Relaxed structures: Ca6InGaO2

Hydrostatic pressure was applied to Ca6InGaO2. The atoms and the lattice relaxed at each pressure.

Ca6InGaO2 (Fm-3m), relaxed in PBEsol+D3(BJ) (GPAW):
{"group": "Fm-3m", "cell": {"a": 9.438}, "sites": [["Ca", "24d", 0, 0.25, 0.25], ["Ga", "4a", 0, 0, 0], ["In", "4b", 0, 0, 0.5], ["O", "8c", 0.25, 0.25, 0.25]]}

Ca6InGaO2 (Fm-3m), relaxed in N12 (VASP):
{"group": "Fm-3m", "cell": {"a": 9.552}, "sites": [["Ca", "24d", 0, 0.25, 0.25], ["Ga", "4a", 0, 0, 0], ["In", "4b", 0, 0, 0.5], ["O", "8c", 0.25, 0.25, 0.25]]}

Ca6InGaO2 (Fm-3m), relaxed in r2SCAN+SOC (our DFT code):
{"group": "Fm-3m", "cell": {"a": 9.631}, "sites": [["Ca", "24d", 0, 0.25, 0.25], ["Ga", "4a", 0, 0, 0], ["In", "4b", 0, 0, 0.5], ["O", "8c", 0.25, 0.25, 0.25]]}

Ca6InGaO2 (Fm-3m), relaxed in vdW-DF-C09 (SIESTA):
{"group": "Fm-3m", "cell": {"a": 9.552}, "sites": [["Ca", "24d", 0, 0.25, 0.25], ["Ga", "4a", 0, 0, 0], ["In", "4b", 0, 0, 0.5], ["O", "8c", 0.25, 0.25, 0.25]]}

Ca6InGaO2 (Fm-3m), at 1 GPa, relaxed in r2SCAN (our DFT code):
{"group": "Fm-3m", "cell": {"a": 9.575}, "sites": [["Ca", "24d", 0, 0.25, 0.25], ["Ga", "4a", 0, 0, 0], ["In", "4b", 0, 0, 0.5], ["O", "8c", 0.25, 0.25, 0.25]]}

Ca6InGaO2 (Fm-3m), at 1 GPa, relaxed in PBEsol (our DFT code):
{"group": "Fm-3m", "cell": {"a": 9.497}, "sites": [["Ca", "24d", 0, 0.25, 0.25], ["Ga", "4a", 0, 0, 0], ["In", "4b", 0, 0, 0.5], ["O", "8c", 0.25, 0.25, 0.25]]}

Ca6InGaO2 (Fm-3m), at 1 GPa, relaxed in PBEsol+D3(BJ) (GPAW):
{"group": "Fm-3m", "cell": {"a": 9.388}, "sites": [["Ca", "24d", 0, 0.25, 0.25], ["Ga", "4a", 0, 0, 0], ["In", "4b", 0, 0, 0.5], ["O", "8c", 0.25, 0.25, 0.25]]}

Ca6InGaO2 (Fm-3m), at 1 GPa, relaxed in r2SCAN+SOC (our DFT code):
{"group": "Fm-3m", "cell": {"a": 9.575}, "sites": [["Ca", "24d", 0, 0.25, 0.25], ["Ga", "4a", 0, 0, 0], ["In", "4b", 0, 0, 0.5], ["O", "8c", 0.25, 0.25, 0.25]]}

Ca6InGaO2 (Fm-3m), at 1 GPa, relaxed in HSE06 (our DFT code):
{"group": "Fm-3m", "cell": {"a": 9.614}, "sites": [["Ca", "24d", 0, 0.25, 0.25], ["Ga", "4a", 0, 0, 0], ["In", "4b", 0, 0, 0.5], ["O", "8c", 0.25, 0.25, 0.25]]}

Ca6InGaO2 (Fm-3m), at 2 GPa, relaxed in r2SCAN (our DFT code):
{"group": "Fm-3m", "cell": {"a": 9.523}, "sites": [["Ca", "24d", 0, 0.25, 0.25], ["Ga", "4a", 0, 0, 0], ["In", "4b", 0, 0, 0.5], ["O", "8c", 0.25, 0.25, 0.25]]}

Ca6InGaO2 (Fm-3m), at 2 GPa, relaxed in PBEsol (our DFT code):
{"group": "Fm-3m", "cell": {"a": 9.446}, "sites": [["Ca", "24d", 0, 0.25, 0.25], ["Ga", "4a", 0, 0, 0], ["In", "4b", 0, 0, 0.5], ["O", "8c", 0.25, 0.25, 0.25]]}

Ca6InGaO2 (Fm-3m), at 2 GPa, relaxed in PBEsol+D3(BJ) (GPAW):
{"group": "Fm-3m", "cell": {"a": 9.341}, "sites": [["Ca", "24d", 0, 0.25, 0.25], ["Ga", "4a", 0, 0, 0], ["In", "4b", 0, 0, 0.5], ["O", "8c", 0.25, 0.25, 0.25]]}

Ca6InGaO2 (Fm-3m), at 2 GPa, relaxed in r2SCAN+SOC (our DFT code):
{"group": "Fm-3m", "cell": {"a": 9.523}, "sites": [["Ca", "24d", 0, 0.25, 0.25], ["Ga", "4a", 0, 0, 0], ["In", "4b", 0, 0, 0.5], ["O", "8c", 0.25, 0.25, 0.25]]}

Ca6InGaO2 (Fm-3m), at 2 GPa, relaxed in HSE06 (our DFT code):
{"group": "Fm-3m", "cell": {"a": 9.559}, "sites": [["Ca", "24d", 0, 0.25, 0.25], ["Ga", "4a", 0, 0, 0], ["In", "4b", 0, 0, 0.5], ["O", "8c", 0.25, 0.25, 0.25]]}

Ca6InGaO2 (Fm-3m), at 4 GPa, relaxed in r2SCAN (our DFT code):
{"group": "Fm-3m", "cell": {"a": 9.429}, "sites": [["Ca", "24d", 0, 0.25, 0.25], ["Ga", "4a", 0, 0, 0], ["In", "4b", 0, 0, 0.5], ["O", "8c", 0.25, 0.25, 0.25]]}

Ca6InGaO2 (Fm-3m), at 4 GPa, relaxed in PBEsol (our DFT code):
{"group": "Fm-3m", "cell": {"a": 9.352}, "sites": [["Ca", "24d", 0, 0.25, 0.25], ["Ga", "4a", 0, 0, 0], ["In", "4b", 0, 0, 0.5], ["O", "8c", 0.25, 0.25, 0.25]]}

Ca6InGaO2 (Fm-3m), at 4 GPa, relaxed in PBEsol+D3(BJ) (GPAW):
{"group": "Fm-3m", "cell": {"a": 9.255}, "sites": [["Ca", "24d", 0, 0.25, 0.25], ["Ga", "4a", 0, 0, 0], ["In", "4b", 0, 0, 0.5], ["O", "8c", 0.25, 0.25, 0.25]]}

Ca6InGaO2 (Fm-3m), at 4 GPa, relaxed in N12 (VASP):
{"group": "Fm-3m", "cell": {"a": 9.348}, "sites": [["Ca", "24d", 0, 0.25, 0.25], ["Ga", "4a", 0, 0, 0], ["In", "4b", 0, 0, 0.5], ["O", "8c", 0.25, 0.25, 0.25]]}

Ca6InGaO2 (Fm-3m), at 4 GPa, relaxed in r2SCAN+SOC (our DFT code):
{"group": "Fm-3m", "cell": {"a": 9.429}, "sites": [["Ca", "24d", 0, 0.25, 0.25], ["Ga", "4a", 0, 0, 0], ["In", "4b", 0, 0, 0.5], ["O", "8c", 0.25, 0.25, 0.25]]}

Ca6InGaO2 (Fm-3m), at 4 GPa, relaxed in HSE06 (our DFT code):
{"group": "Fm-3m", "cell": {"a": 9.461}, "sites": [["Ca", "24d", 0, 0.25, 0.25], ["Ga", "4a", 0, 0, 0], ["In", "4b", 0, 0, 0.5], ["O", "8c", 0.25, 0.25, 0.25]]}

Ca6InGaO2 (Fm-3m), at 4 GPa, relaxed in vdW-DF-C09 (SIESTA):
{"group": "Fm-3m", "cell": {"a": 9.354}, "sites": [["Ca", "24d", 0, 0.25, 0.25], ["Ga", "4a", 0, 0, 0], ["In", "4b", 0, 0, 0.5], ["O", "8c", 0.25, 0.25, 0.25]]}
